Relaxed crystal structures

ZnHfN2 (P3m1), relaxed in r2SCANh:
{"group": "P3m1", "cell": {"a": 3.243, "c": 5.278}, "sites": [["Zn", "1a", 0, 0, 0], ["Hf", "1b", "1/3", "2/3", 0.4494], ["N", "1a", 0, 0, 0.6342], ["N", "1c", "2/3", "1/3", 0.195]]}
